Relaxed structures from a DFT study of Co substituting for Ir at the Σ3 (112)[1-10] symmetric tilt grain boundary in CsCl-type IrAl

They can include metastable forms and reference structures, such as a clean host or a free molecule. Learned potentials proposed many of the starting structures, and made any amorphous part.

A periodic cell (Al64CoIr63, net moment 1.8 μB), relaxed in r2SCAN:
128
Lattice="11.9744 0 0 0 11.9744 0 0 0 11.9744" pbc="T T T"
Ir 3.002 0 0
Ir 5.986 0 0
Ir 8.969 0 0.001
Co 11.973 0 0
Ir 2.992 2.994 0.001
Ir 5.986 2.996 0
Ir 8.979 2.994 0.001
Ir 11.973 3.003 0.001
Ir 2.994 5.987 0
Ir 5.986 5.987 0
Ir 8.977 5.988 0
Ir 11.973 5.987 0
Ir 2.992 8.98 0
Ir 5.986 8.979 0
Ir 8.979 8.981 0
Ir 11.973 8.971 0
Al 1.455 1.457 1.457
Al 4.484 1.493 1.493
Al 7.487 1.493 1.493
Al 10.516 1.457 1.457
Al 1.491 4.486 1.493
Al 4.485 4.487 1.496
Al 7.486 4.487 1.496
Al 10.48 4.486 1.493
Al 1.491 7.488 1.493
Al 4.485 7.488 1.496
Al 7.486 7.488 1.496
Al 10.48 7.488 1.493
Al 1.455 10.518 1.457
Al 4.484 10.482 1.493
Al 7.487 10.482 1.493
Al 10.516 10.518 1.457
Ir 2.992 0 2.994
Ir 5.986 0 2.996
Ir 8.979 0 2.994
Ir 11.973 0 3.005
Ir 2.985 2.987 2.987
Ir 5.986 2.992 2.992
Ir 8.986 2.987 2.987
Ir 11.973 2.994 2.994
Ir 2.99 5.987 2.992
Ir 5.986 5.987 2.993
Ir 8.981 5.987 2.992
Ir 11.973 5.987 2.996
Ir 2.985 8.988 2.987
Ir 5.986 8.983 2.992
Ir 8.986 8.988 2.987
Ir 11.973 8.98 2.994
Al 1.491 1.493 4.486
Al 4.485 1.496 4.487
Al 7.486 1.496 4.487
Al 10.48 1.493 4.486
Al 1.494 4.487 4.487
Al 4.485 4.487 4.487
Al 7.486 4.487 4.487
Al 10.477 4.487 4.487
Al 1.494 7.488 4.487
Al 4.485 7.488 4.487
Al 7.486 7.488 4.487
Al 10.477 7.488 4.487
Al 1.491 10.481 4.486
Al 4.485 10.478 4.487
Al 7.486 10.478 4.487
Al 10.48 10.481 4.486
Ir 2.994 0 5.987
Ir 5.986 0 5.988
Ir 8.977 0 5.988
Ir 11.973 0 5.988
Ir 2.99 2.992 5.988
Ir 5.986 2.992 5.988
Ir 8.981 2.992 5.988
Ir 11.973 2.995 5.988
Ir 2.991 5.987 5.988
Ir 5.986 5.987 5.988
Ir 8.981 5.987 5.988
Ir 11.973 5.987 5.988
Ir 2.99 8.983 5.988
Ir 5.986 8.982 5.988
Ir 8.981 8.983 5.988
Ir 11.973 8.979 5.987
Al 1.491 1.493 7.489
Al 4.485 1.496 7.488
Al 7.486 1.496 7.488
Al 10.48 1.493 7.489
Al 1.494 4.487 7.488
Al 4.485 4.487 7.488
Al 7.486 4.487 7.488
Al 10.477 4.487 7.488
Al 1.494 7.488 7.488
Al 4.485 7.488 7.488
Al 7.486 7.488 7.488
Al 10.477 7.488 7.488
Al 1.491 10.481 7.489
Al 4.485 10.478 7.488
Al 7.486 10.479 7.488
Al 10.48 10.481 7.489
Ir 2.992 0 8.981
Ir 5.986 0 8.979
Ir 8.979 0 8.981
Ir 11.973 0 8.971
Ir 2.985 2.987 8.988
Ir 5.986 2.992 8.983
Ir 8.986 2.987 8.988
Ir 11.973 2.994 8.981
Ir 2.99 5.987 8.983
Ir 5.986 5.987 8.982
Ir 8.981 5.987 8.983
Ir 11.973 5.987 8.979
Ir 2.985 8.987 8.988
Ir 5.986 8.983 8.983
Ir 8.986 8.988 8.988
Ir 11.973 8.98 8.981
Al 1.455 1.457 10.518
Al 4.484 1.493 10.482
Al 7.487 1.493 10.482
Al 10.516 1.457 10.518
Al 1.491 4.486 10.482
Al 4.485 4.487 10.479
Al 7.486 4.487 10.479
Al 10.48 4.486 10.482
Al 1.491 7.488 10.482
Al 4.485 7.488 10.479
Al 7.486 7.488 10.479
Al 10.48 7.488 10.482
Al 1.455 10.518 10.518
Al 4.484 10.482 10.482
Al 7.487 10.482 10.482
Al 10.516 10.518 10.518

A periodic cell (Al80CoIr79, net moment 1.8 μB), relaxed in r2SCAN with the first 24 atoms held:
160
Lattice="8.4672 5.1851 0 -8.4672 5.1851 0 0 0 24.7844" pbc="T T T"
Ir -2.117 1.778 0
Ir 2.117 1.778 0
Al -6.35 4.373 0
Al -2.117 4.373 0
Al 2.117 4.373 0
Al 6.35 4.373 0
Ir -2.117 6.963 0
Ir 2.117 6.963 0
Al 0 0.901 1.334
Al -4.234 6.087 1.334
Al 0 6.087 1.334
Al 4.234 6.087 1.334
Ir -4.233 3.48 1.367
Ir 0 3.48 1.367
Ir 4.233 3.48 1.367
Ir 0 8.665 1.367
Al 0 0.901 23.45
Ir -4.233 3.48 23.418
Ir 0 3.48 23.418
Ir 4.233 3.48 23.418
Al -4.234 6.087 23.45
Al 0 6.087 23.45
Al 4.234 6.087 23.45
Ir 0 8.665 23.418
Al -2.116 2.598 2.497
Al 2.117 2.597 2.497
Ir -6.35 5.197 2.527
Ir -2.118 5.198 2.527
Ir 2.116 5.197 2.526
Ir 6.35 5.197 2.526
Al -2.118 7.782 2.497
Al 2.117 7.783 2.497
Al -0.001 4.325 3.749
Al 4.233 4.326 3.749
Al -0.001 9.51 3.749
Ir 0.001 1.729 3.78
Al -4.234 4.327 3.754
Ir -4.234 6.915 3.781
Ir -0.002 6.914 3.78
Ir 4.233 6.916 3.778
Ir -2.115 3.451 4.982
Ir 2.118 3.451 4.982
Al -6.348 6.04 4.976
Al -2.12 6.04 4.976
Al 2.117 6.042 4.97
Al 6.35 6.042 4.97
Ir -2.119 8.636 4.982
Ir 2.114 8.636 4.983
Al 0.006 2.579 6.203
Ir -4.233 5.173 6.207
Ir 0.002 5.173 6.199
Ir 4.234 5.174 6.199
Al -4.233 7.765 6.21
Al -0.006 7.764 6.204
Al 4.234 7.768 6.2
Ir -0.002 10.358 6.199
Ir -2.115 1.71 7.417
Ir 2.124 1.707 7.423
Al -6.355 4.306 7.437
Al -2.111 4.306 7.436
Al 2.122 4.304 7.436
Al 6.346 4.304 7.436
Ir -2.123 6.891 7.423
Ir 2.116 6.895 7.417
Ir -4.232 3.434 8.614
Ir 0.015 3.427 8.616
Ir 4.234 3.432 8.643
Ir -0.013 8.611 8.616
Al 0.004 0.833 8.652
Al -4.233 6.042 8.705
Al -0.002 6.018 8.652
Al 4.234 6.026 8.652
Al -2.112 2.573 9.898
Al 2.159 2.554 9.932
Ir -6.343 5.157 9.874
Ir -2.122 5.159 9.874
Ir 2.12 5.16 9.872
Ir 6.349 5.161 9.872
Al -2.158 7.74 9.933
Al 2.114 7.758 9.898
Ir 0.005 1.698 11.024
Al -4.235 4.297 11.044
Ir -0.004 6.883 11.023
Ir 4.234 6.882 11.028
Al 4.233 4.229 11.063
Al -0.005 4.278 11.052
Co -4.233 6.855 11.068
Al 0.003 9.463 11.052
Ir -2.129 3.399 12.388
Ir 2.067 3.427 12.392
Al -6.329 6.01 12.369
Al -2.137 6.011 12.369
Al 2.114 5.999 12.389
Al 6.355 6 12.39
Ir -2.081 8.614 12.393
Ir 2.111 8.583 12.388
Al -4.235 4.297 13.703
Al -0.009 4.305 13.719
Al 4.234 4.274 13.714
Ir -4.233 6.875 13.7
Al 0.007 9.49 13.718
Ir 0.002 1.723 13.759
Ir 0 6.908 13.758
Ir 4.236 6.895 13.756
Al -2.117 2.593 14.881
Al 2.129 2.595 14.864
Ir -6.349 5.182 14.904
Ir -2.116 5.182 14.904
Ir 2.118 5.18 14.914
Ir 6.351 5.181 14.915
Al -2.128 7.78 14.864
Al 2.12 7.778 14.88
Al 0 0.863 16.131
Al 0.002 6.048 16.131
Al 4.235 6.05 16.133
Al -4.233 6.054 16.113
Ir -4.233 3.462 16.161
Ir 0.001 3.459 16.164
Ir 4.234 3.46 16.157
Ir 0.001 8.644 16.164
Al -6.35 4.329 17.349
Al -2.116 4.33 17.349
Ir -2.116 1.734 17.367
Ir 2.119 1.733 17.36
Al 2.118 4.329 17.351
Al 6.35 4.329 17.351
Ir -2.117 6.918 17.359
Ir 2.118 6.919 17.366
Ir 0.001 0.007 18.583
Al -4.233 2.601 18.583
Al 0.001 2.6 18.582
Al 4.234 2.6 18.579
Ir -4.233 5.194 18.579
Ir 0 5.192 18.583
Ir 4.234 5.192 18.586
Al 0 7.785 18.582
Ir -2.117 3.469 19.803
Ir 2.117 3.467 19.802
Al -6.35 6.056 19.811
Al -2.117 6.056 19.811
Al 2.117 6.057 19.814
Al 6.35 6.057 19.814
Ir -2.117 8.652 19.802
Ir 2.117 8.653 19.802
Ir 0 1.739 21.004
Al -4.234 4.336 21.035
Al -0.001 4.335 21.036
Al 4.233 4.336 21.037
Ir -4.234 6.925 21.003
Ir 0 6.925 21.004
Ir 4.234 6.926 21.005
Al 0 9.52 21.036
Al -2.116 2.604 22.288
Al 2.117 2.604 22.288
Ir -6.35 5.204 22.258
Ir -2.117 5.204 22.259
Ir 2.117 5.204 22.259
Ir 6.351 5.204 22.259
Al -2.117 7.789 22.288
Al 2.117 7.789 22.288

A periodic cell (Al80CoIr79, net moment 1.7 μB), relaxed in r2SCAN with the first 24 atoms held:
160
Lattice="8.4672 5.1851 0 -8.4672 5.1851 0 0 0 24.7844" pbc="T T T"
Ir -2.117 1.778 0
Ir 2.117 1.778 0
Al -6.35 4.373 0
Al -2.117 4.373 0
Al 2.117 4.373 0
Al 6.35 4.373 0
Ir -2.117 6.963 0
Ir 2.117 6.963 0
Al 0 0.901 1.334
Al -4.234 6.087 1.334
Al 0 6.087 1.334
Al 4.234 6.087 1.334
Ir -4.233 3.48 1.367
Ir 0 3.48 1.367
Ir 4.233 3.48 1.367
Ir 0 8.665 1.367
Al 0 0.901 23.45
Ir -4.233 3.48 23.418
Ir 0 3.48 23.418
Ir 4.233 3.48 23.418
Al -4.234 6.087 23.45
Al 0 6.087 23.45
Al 4.234 6.087 23.45
Ir 0 8.665 23.418
Al -2.117 2.602 2.496
Al 2.116 2.599 2.497
Ir -6.352 5.198 2.526
Ir -2.117 5.205 2.518
Ir 2.118 5.199 2.526
Ir 6.349 5.2 2.525
Al -2.117 7.788 2.503
Al 2.117 7.784 2.497
Al -4.233 4.331 3.747
Al -0.001 4.331 3.746
Ir -0.001 1.732 3.777
Al 4.235 4.327 3.753
Ir -4.237 6.917 3.78
Ir 0.003 6.918 3.78
Ir 4.234 6.917 3.777
Al -0.004 9.512 3.753
Ir -2.117 3.468 4.966
Ir 2.114 3.455 4.979
Al -6.356 6.044 4.974
Al 2.122 6.044 4.974
Al 6.35 6.048 4.973
Al -2.117 6.051 4.969
Ir -2.117 8.642 4.988
Ir 2.119 8.64 4.979
Al -0.006 2.586 6.199
Ir -4.236 5.179 6.198
Ir 0.002 5.18 6.198
Ir 4.238 5.174 6.199
Al -4.239 7.771 6.205
Al 0.005 7.77 6.205
Al 4.239 7.771 6.199
Ir -0.005 10.359 6.199
Ir -2.117 1.727 7.406
Ir 2.098 1.708 7.417
Al -6.353 4.309 7.431
Al -2.117 4.318 7.427
Al 2.12 4.309 7.431
Ir -2.116 6.906 7.414
Ir 2.136 6.894 7.417
Al 6.35 4.337 7.487
Ir -4.232 3.446 8.619
Ir 0 3.446 8.619
Ir 4.231 3.44 8.618
Al -4.238 6.036 8.647
Al 0.006 6.036 8.647
Ir 0.003 8.626 8.618
Al -0.053 0.833 8.674
Al 4.288 6.017 8.674
Al -2.116 2.534 9.891
Al 2.118 2.587 9.896
Ir -6.357 5.172 9.87
Ir -2.116 5.172 9.866
Ir 2.125 5.173 9.87
Co 6.351 5.171 9.884
Al -2.117 7.814 9.892
Al 2.116 7.772 9.896
Ir 0.003 1.719 11.032
Al 4.28 4.311 11.034
Ir -4.232 6.898 11.024
Ir -0.001 6.897 11.024
Ir 4.232 6.904 11.033
Al -0.048 9.497 11.036
Al -4.237 4.295 11.052
Al 0.002 4.294 11.052
Al 6.352 5.983 12.342
Ir -2.125 3.409 12.393
Ir 2.14 3.419 12.392
Al -6.347 6.006 12.386
Al -2.117 5.997 12.382
Al 2.114 6.006 12.386
Ir -2.121 8.594 12.402
Ir 2.08 8.604 12.392
Ir 0 1.712 13.75
Al -4.241 4.287 13.717
Al 0.007 4.288 13.717
Al 4.241 4.289 13.709
Ir 4.236 6.896 13.749
Al -0.009 9.475 13.71
Ir -4.229 6.893 13.756
Ir -0.003 6.894 13.756
Al -2.116 2.588 14.876
Al 2.118 2.588 14.876
Ir -6.355 5.174 14.913
Ir -2.115 5.169 14.911
Ir 2.123 5.175 14.913
Ir 6.351 5.177 14.908
Al -2.116 7.77 14.889
Al 2.117 7.773 14.876
Al 0.001 0.856 16.132
Al -4.234 6.039 16.131
Al 0.003 6.04 16.132
Al 4.235 6.041 16.132
Ir -4.234 3.451 16.164
Ir 0.002 3.451 16.164
Ir 4.236 3.452 16.164
Ir 0 8.636 16.165
Ir -2.116 1.726 17.364
Ir 2.118 1.727 17.366
Al -6.351 4.323 17.353
Al -2.116 4.321 17.352
Al 2.118 4.323 17.353
Al 6.351 4.322 17.351
Ir -2.116 6.909 17.367
Ir 2.118 6.912 17.366
Ir 0 0.002 18.584
Al -4.233 2.594 18.584
Al 0.001 2.594 18.584
Al 4.234 2.594 18.584
Ir -4.234 5.186 18.584
Ir 0.001 5.186 18.584
Ir 4.235 5.187 18.584
Al 0 7.779 18.584
Ir -2.117 3.462 19.803
Ir 2.117 3.462 19.803
Al -6.35 6.051 19.815
Al -2.117 6.051 19.815
Al 2.117 6.051 19.815
Al 6.35 6.051 19.814
Ir -2.117 8.647 19.803
Ir 2.116 8.648 19.804
Ir 0 1.736 21.005
Al -4.234 4.332 21.037
Al 0 4.332 21.037
Al 4.233 4.332 21.037
Ir -4.234 6.921 21.005
Ir 0 6.921 21.005
Ir 4.234 6.921 21.004
Al -0.001 9.517 21.037
Al -2.117 2.601 22.289
Al 2.117 2.602 22.289
Ir -6.35 5.201 22.259
Ir -2.117 5.201 22.259
Ir 2.117 5.202 22.259
Ir 6.35 5.202 22.259
Al -2.117 7.786 22.289
Al 2.117 7.787 22.289

A periodic cell (Al80CoIr79, net moment 1.4 μB), relaxed in r2SCAN with the first 24 atoms held:
160
Lattice="8.4672 5.1851 0 -8.4672 5.1851 0 0 0 24.7844" pbc="T T T"
Ir -2.117 1.778 0
Ir 2.117 1.778 0
Al -6.35 4.373 0
Al -2.117 4.373 0
Al 2.117 4.373 0
Al 6.35 4.373 0
Ir -2.117 6.963 0
Ir 2.117 6.963 0
Al 0 0.901 1.334
Al -4.234 6.087 1.334
Al 0 6.087 1.334
Al 4.234 6.087 1.334
Ir -4.233 3.48 1.367
Ir 0 3.48 1.367
Ir 4.233 3.48 1.367
Ir 0 8.665 1.367
Al 0 0.901 23.45
Ir -4.233 3.48 23.418
Ir 0 3.48 23.418
Ir 4.233 3.48 23.418
Al -4.234 6.087 23.45
Al 0 6.087 23.45
Al 4.234 6.087 23.45
Ir 0 8.665 23.418
Al -2.116 2.602 2.495
Al 2.117 2.601 2.495
Ir -6.351 5.201 2.525
Ir -2.117 5.202 2.524
Ir 2.116 5.201 2.525
Ir 6.35 5.202 2.524
Al -2.117 7.786 2.495
Al 2.117 7.786 2.495
Al -4.234 4.331 3.747
Al 0 4.332 3.747
Al 4.233 4.331 3.747
Al -0.001 9.516 3.747
Ir 0 1.735 3.779
Ir -4.234 6.92 3.779
Ir 0 6.92 3.779
Ir 4.233 6.92 3.779
Ir -2.117 3.462 4.978
Ir 2.118 3.46 4.98
Al -6.35 6.049 4.969
Al -2.117 6.05 4.972
Al 2.117 6.049 4.969
Al 6.351 6.051 4.968
Ir -2.117 8.645 4.979
Ir 2.116 8.645 4.98
Al -4.233 2.592 6.199
Al 0 2.592 6.199
Ir -4.235 5.183 6.199
Ir 0.003 5.183 6.199
Ir 4.235 5.184 6.198
Ir 8.467 5.184 6.197
Al -4.231 7.775 6.2
Al -0.002 7.775 6.2
Ir -2.115 1.724 7.414
Ir 2.118 1.722 7.418
Al -6.353 4.317 7.433
Al -2.116 4.319 7.431
Al 2.121 4.317 7.433
Al 6.351 4.319 7.432
Ir -2.116 6.905 7.418
Ir 2.118 6.907 7.418
Ir -4.234 3.446 8.618
Ir 0.003 3.446 8.618
Ir 4.241 3.447 8.613
Ir -0.005 8.632 8.613
Al -0.003 0.85 8.651
Al -4.236 6.035 8.653
Al 0.005 6.035 8.654
Al 4.239 6.035 8.651
Al -2.116 2.583 9.903
Al 2.122 2.576 9.904
Ir -6.359 5.16 9.873
Ir -2.115 5.168 9.869
Ir 2.128 5.161 9.874
Ir 6.352 5.163 9.891
Al -2.116 7.782 9.932
Al 2.114 7.761 9.905
Ir 0.001 1.703 11.029
Ir -4.216 6.903 11.016
Ir -0.016 6.904 11.017
Ir 4.234 6.887 11.029
Al -4.235 4.288 11.061
Al 0.001 4.288 11.061
Al 4.251 4.269 11.063
Al -0.017 9.456 11.062
Ir -2.123 3.404 12.393
Ir 2.112 3.412 12.392
Al -6.328 6.002 12.393
Al -2.117 6.039 12.393
Al 2.097 6.002 12.393
Al 6.351 5.959 12.393
Co -2.124 8.565 12.393
Ir 2.106 8.597 12.392
Al -4.235 4.288 13.726
Al 0.001 4.288 13.726
Al 4.251 4.269 13.723
Al -0.016 9.455 13.724
Ir 0.003 1.702 13.756
Ir -4.215 6.902 13.769
Ir -0.016 6.903 13.769
Ir 4.235 6.887 13.756
Al -2.115 2.583 14.883
Al 2.122 2.576 14.881
Ir -6.359 5.16 14.912
Ir -2.115 5.167 14.916
Ir 2.129 5.16 14.912
Ir 6.352 5.163 14.895
Al -2.116 7.782 14.853
Al 2.115 7.761 14.881
Al -0.002 0.85 16.134
Al -4.235 6.035 16.132
Al 0.005 6.035 16.132
Al 4.239 6.035 16.134
Ir -4.233 3.446 16.167
Ir 0.003 3.446 16.167
Ir 4.241 3.447 16.173
Ir -0.005 8.632 16.173
Ir -2.115 1.724 17.371
Ir 2.118 1.722 17.367
Al -6.353 4.317 17.353
Al -2.115 4.319 17.355
Al 2.121 4.317 17.353
Al 6.352 4.319 17.354
Ir -2.115 6.905 17.367
Ir 2.118 6.907 17.367
Al -4.233 2.592 18.586
Al 0.001 2.591 18.586
Ir -4.235 5.182 18.586
Ir 0.003 5.182 18.586
Ir 4.235 5.184 18.588
Al -4.231 7.775 18.585
Al -0.001 7.775 18.585
Ir 0 10.369 18.587
Ir -2.116 3.462 19.807
Ir 2.118 3.459 19.805
Al -6.35 6.049 19.816
Al -2.116 6.049 19.813
Al 2.118 6.048 19.816
Al 6.351 6.05 19.817
Ir -2.117 8.645 19.806
Ir 2.116 8.645 19.805
Ir 0.001 1.734 21.006
Al -4.234 4.331 21.037
Al 0 4.331 21.037
Al 4.233 4.33 21.038
Ir -4.233 6.919 21.006
Ir 0 6.919 21.006
Ir 4.234 6.92 21.006
Al 0 9.515 21.037
Al -2.116 2.602 22.289
Al 2.117 2.601 22.289
Ir -6.35 5.201 22.26
Ir -2.117 5.202 22.26
Ir 2.117 5.201 22.26
Ir 6.35 5.201 22.26
Al -2.117 7.786 22.289
Al 2.117 7.786 22.289

A slab (Al80CoIr79, net moment 1.2 μB), relaxed in r2SCAN with the first 24 atoms held:
160
Lattice="8.4672 5.1851 0 -8.4672 5.1851 0 0 0 36.31" pbc="T T F"
Al -0.002 0.932 17.431
Ir -4.236 3.514 17.407
Ir -0.002 3.514 17.407
Ir 4.231 3.514 17.407
Al -4.236 6.117 17.431
Al -0.002 6.117 17.431
Al 4.231 6.117 17.431
Ir -0.002 8.699 17.407
Ir -2.119 1.817 18.763
Ir 2.114 1.817 18.763
Al -6.353 4.407 18.77
Al -2.119 4.407 18.77
Al 2.114 4.407 18.77
Al 6.348 4.407 18.77
Ir -2.119 7.002 18.763
Ir 2.114 7.002 18.763
Al -0.002 0.924 20.101
Ir -4.236 3.503 20.126
Ir -0.002 3.503 20.126
Ir 4.231 3.503 20.126
Al -4.236 6.109 20.101
Al -0.002 6.109 20.101
Al 4.231 6.109 20.101
Ir -0.002 8.688 20.126
Al -6.351 5.966 6.5
Al -2.117 5.966 6.5
Al 2.116 5.966 6.5
Al 6.35 5.966 6.5
Ir -2.119 3.37 6.652
Ir 2.115 3.37 6.652
Ir -2.119 8.555 6.652
Ir 2.115 8.555 6.652
Al -4.237 4.299 7.505
Al -0.003 4.299 7.505
Al 4.23 4.299 7.505
Al -0.003 9.484 7.505
Ir -0.001 1.658 7.675
Ir -4.234 6.843 7.675
Ir -0.001 6.843 7.675
Ir 4.233 6.843 7.675
Al -2.12 2.575 8.923
Al 2.113 2.575 8.923
Al -2.12 7.76 8.923
Al 2.113 7.76 8.923
Ir -6.355 5.172 8.963
Ir -2.121 5.172 8.963
Ir 2.112 5.172 8.963
Ir 6.346 5.172 8.963
Al -0.004 0.877 10.071
Al -4.238 6.062 10.071
Al -0.004 6.062 10.071
Al 4.229 6.062 10.07
Ir -4.239 3.475 10.155
Ir -0.005 3.475 10.155
Ir 4.229 3.475 10.155
Ir -0.005 8.66 10.155
Al -6.354 4.333 11.349
Al -2.121 4.333 11.349
Al 2.113 4.333 11.349
Al 6.346 4.333 11.349
Ir -2.122 1.738 11.372
Ir 2.112 1.738 11.372
Ir -2.122 6.923 11.372
Ir 2.112 6.923 11.372
Ir -0.005 0.031 12.587
Al -4.238 2.62 12.553
Al -0.004 2.62 12.553
Al 4.23 2.62 12.553
Ir -4.238 5.216 12.587
Ir -0.005 5.216 12.587
Ir 4.229 5.216 12.586
Al -0.004 7.805 12.553
Ir -2.121 3.487 13.798
Ir 2.113 3.487 13.798
Al -6.354 6.077 13.802
Al -2.121 6.077 13.802
Al 2.113 6.077 13.802
Al 6.346 6.077 13.802
Ir -2.121 8.672 13.798
Ir 2.113 8.672 13.798
Ir -0.004 1.771 14.999
Al -4.237 4.362 15.018
Al -0.004 4.363 15.017
Al 4.23 4.363 15.017
Ir -4.237 6.956 14.999
Ir -0.004 6.956 14.999
Ir 4.23 6.955 14.998
Al -0.004 9.548 15.018
Ir -6.353 5.231 16.248
Ir -2.12 5.231 16.248
Ir 2.114 5.231 16.248
Ir 6.347 5.231 16.248
Al -2.12 2.633 16.272
Al 2.114 2.633 16.272
Al -2.119 7.818 16.272
Al 2.115 7.818 16.272
Al -2.119 2.627 21.268
Al 2.116 2.625 21.273
Ir -6.355 5.226 21.278
Ir -2.119 5.226 21.279
Ir 2.114 5.226 21.279
Ir 6.347 5.226 21.279
Al -2.122 7.81 21.272
Al 2.114 7.811 21.269
Ir -0.004 1.753 22.533
Al 0 4.348 22.514
Al 4.23 4.35 22.513
Al -4.237 4.353 22.513
Ir -4.238 6.939 22.539
Ir -0.003 6.938 22.533
Ir 4.23 6.944 22.526
Al -0.007 9.533 22.514
Ir -2.121 3.486 23.723
Ir 2.118 3.482 23.725
Al -6.357 6.067 23.75
Al -2.118 6.067 23.749
Al 2.116 6.068 23.746
Al 6.343 6.068 23.745
Ir -2.128 8.666 23.724
Ir 2.112 8.671 23.723
Ir -4.238 5.192 24.945
Ir 0.006 5.181 24.941
Ir 4.229 5.184 24.945
Ir 8.451 5.18 24.941
Al -4.238 2.601 24.96
Al -0.003 2.595 24.964
Al 4.229 2.618 25.01
Al -0.005 7.781 24.964
Ir -2.123 1.74 26.153
Ir 2.119 1.747 26.156
Al -6.356 4.328 26.232
Al -2.12 4.328 26.232
Ir -2.129 6.933 26.156
Ir 2.112 6.925 26.155
Al 2.152 4.314 26.251
Al 6.307 4.314 26.252
Ir -4.239 3.437 27.34
Ir 0.003 3.443 27.341
Ir -0.013 8.629 27.342
Al -0.005 0.844 27.381
Co 4.229 3.431 27.353
Al -0.004 6.029 27.381
Al 4.23 5.99 27.374
Al -4.237 6.063 27.386
Ir -6.348 5.114 28.623
Ir -2.123 5.113 28.624
Ir 2.119 5.119 28.625
Ir 6.345 5.121 28.627
Al -2.11 2.571 28.793
Al 2.144 2.579 28.754
Al -2.151 7.764 28.752
Al 2.103 7.754 28.792
Ir 0.027 1.659 29.649
Ir -0.032 6.845 29.65
Ir 4.232 6.813 29.636
Ir -4.235 6.825 29.663
Al -4.235 4.223 29.789
Al -0.003 4.246 29.8
Al 4.232 4.214 29.76
Al 0.001 9.431 29.801

A slab (Al80CoIr79, net moment 1.3 μB), relaxed in r2SCAN with the first 24 atoms held:
160
Lattice="8.4672 5.1851 0 -8.4672 5.1851 0 0 0 36.31" pbc="T T F"
Al -0.002 0.932 17.431
Ir -4.236 3.514 17.407
Ir -0.002 3.514 17.407
Ir 4.231 3.514 17.407
Al -4.236 6.117 17.431
Al -0.002 6.117 17.431
Al 4.231 6.117 17.431
Ir -0.002 8.699 17.407
Ir -2.119 1.817 18.763
Ir 2.114 1.817 18.763
Al -6.353 4.407 18.77
Al -2.119 4.407 18.77
Al 2.114 4.407 18.77
Al 6.348 4.407 18.77
Ir -2.119 7.002 18.763
Ir 2.114 7.002 18.763
Al -0.002 0.924 20.101
Ir -4.236 3.503 20.126
Ir -0.002 3.503 20.126
Ir 4.231 3.503 20.126
Al -4.236 6.109 20.101
Al -0.002 6.109 20.101
Al 4.231 6.109 20.101
Ir -0.002 8.688 20.126
Al -6.35 5.966 6.5
Al -2.116 5.966 6.5
Al 2.117 5.966 6.5
Al 6.351 5.966 6.5
Ir -2.118 3.37 6.652
Ir 2.116 3.37 6.652
Ir -2.118 8.555 6.652
Ir 2.116 8.555 6.652
Al -4.236 4.299 7.505
Al -0.003 4.299 7.505
Al 4.231 4.299 7.505
Al -0.003 9.484 7.505
Ir 0 1.657 7.676
Ir -4.234 6.843 7.676
Ir 0 6.843 7.676
Ir 4.234 6.843 7.676
Al -2.12 2.575 8.923
Al 2.114 2.575 8.923
Al -2.12 7.76 8.923
Al 2.114 7.76 8.923
Ir -6.354 5.171 8.963
Ir -2.121 5.171 8.963
Ir 2.113 5.171 8.963
Ir 6.346 5.171 8.963
Al -0.004 0.876 10.071
Al -4.237 6.061 10.071
Al -0.004 6.061 10.071
Al 4.23 6.061 10.071
Ir -4.238 3.475 10.155
Ir -0.004 3.475 10.155
Ir 4.229 3.475 10.155
Ir -0.004 8.66 10.155
Al -6.354 4.333 11.349
Al -2.12 4.333 11.349
Al 2.113 4.333 11.349
Al 6.347 4.333 11.349
Ir -2.121 1.738 11.372
Ir 2.112 1.738 11.372
Ir -2.121 6.923 11.372
Ir 2.112 6.923 11.372
Ir -0.004 0.031 12.587
Al -4.237 2.62 12.553
Al -0.003 2.62 12.553
Al 4.23 2.62 12.553
Ir -4.238 5.216 12.587
Ir -0.004 5.216 12.587
Ir 4.229 5.216 12.587
Al -0.004 7.805 12.553
Ir -2.121 3.487 13.798
Ir 2.113 3.487 13.798
Al -6.354 6.077 13.803
Al -2.12 6.077 13.803
Al 2.113 6.077 13.802
Al 6.347 6.077 13.803
Ir -2.12 8.672 13.798
Ir 2.113 8.672 13.798
Ir -0.003 1.771 14.999
Al -4.237 4.363 15.018
Al -0.003 4.363 15.018
Al 4.23 4.363 15.018
Ir -4.237 6.956 14.999
Ir -0.003 6.956 14.999
Ir 4.23 6.955 14.999
Al -0.003 9.548 15.018
Ir -6.353 5.231 16.248
Ir -2.12 5.231 16.248
Ir 2.114 5.231 16.248
Ir 6.348 5.231 16.248
Al -2.12 2.633 16.272
Al 2.114 2.633 16.272
Al -2.119 7.818 16.272
Al 2.114 7.818 16.272
Al -2.119 2.626 21.268
Al 2.114 2.627 21.27
Ir -6.354 5.227 21.279
Ir -2.119 5.228 21.277
Ir 2.114 5.227 21.281
Ir 6.348 5.226 21.281
Al -2.119 7.812 21.27
Al 2.114 7.811 21.268
Ir -0.004 1.754 22.534
Al -4.237 4.349 22.507
Al 4.23 4.349 22.513
Al -0.003 4.35 22.513
Ir -4.237 6.939 22.534
Ir -0.004 6.939 22.534
Ir 4.23 6.938 22.533
Al -0.004 9.535 22.513
Ir -2.121 3.486 23.722
Ir 2.113 3.487 23.729
Al -6.356 6.07 23.746
Al -2.118 6.07 23.745
Ir -2.122 8.672 23.729
Ir 2.113 8.67 23.723
Al 2.113 6.07 23.75
Al 6.347 6.07 23.75
Ir -0.004 0.004 24.946
Ir -4.238 5.185 24.934
Ir -0.005 5.189 24.946
Ir 4.229 5.184 24.949
Al -4.237 2.596 24.962
Al -0.005 2.602 24.967
Al 4.229 2.602 24.968
Al -0.002 7.787 24.967
Ir -2.122 1.742 26.162
Ir 2.11 1.743 26.154
Al -6.354 4.332 26.237
Al -2.12 4.331 26.237
Al 2.117 4.33 26.245
Al 6.343 4.33 26.245
Ir -2.119 6.928 26.154
Ir 2.114 6.927 26.161
Ir -4.238 3.436 27.34
Al -0.005 0.846 27.391
Ir -0.014 3.449 27.352
Ir 4.229 3.392 27.383
Al -4.237 6.01 27.363
Al -0.002 6.031 27.39
Al 4.23 6.017 27.389
Ir 0.006 8.634 27.352
Ir 2.118 5.102 28.643
Ir 6.344 5.099 28.642
Ir -6.307 5.166 28.636
Ir -2.164 5.168 28.635
Al -2.121 2.582 28.807
Al 2.105 2.575 28.796
Al -2.113 7.758 28.795
Al 2.116 7.768 28.809
Co -4.236 6.736 29.626
Ir -0.011 1.656 29.655
Ir 0.007 6.841 29.655
Ir 4.232 6.836 29.654
Al -4.235 4.212 29.786
Al -0.023 4.254 29.808
Al 4.231 4.26 29.799
Al 0.018 9.439 29.807
